Relaxed point defects in CuAl3Te5 (P1)

Each is one defect in a periodic cell, named by the atoms that it adds and removes. Nearby atoms may have rearranged, and its site needn't be the most stable one. Unless it was free, the lattice is the bulk crystal's, which may come from another functional.

One interstitial H atom (Al3CuHTe5, net moment 0.7 μB), relaxed in r2SCAN with the lattice free:
10
Lattice="2.5306 2.1874 5.0964 1.157 7.2854 0.2027 -5.0563 2.2975 5.0507" pbc="T T T"
Al 0.389 3.312 1.144
Te -1.386 1.462 1.763
Te -1.221 5.367 3.794
Al -0.145 7.688 4.431
H -3.925 4.827 4.881
Te 2.428 7.613 4.889
Al -1.345 4.191 6.143
Te -1.467 9.135 6.209
Te -2.672 5.645 7.853
Cu -1.353 7.906 8.589
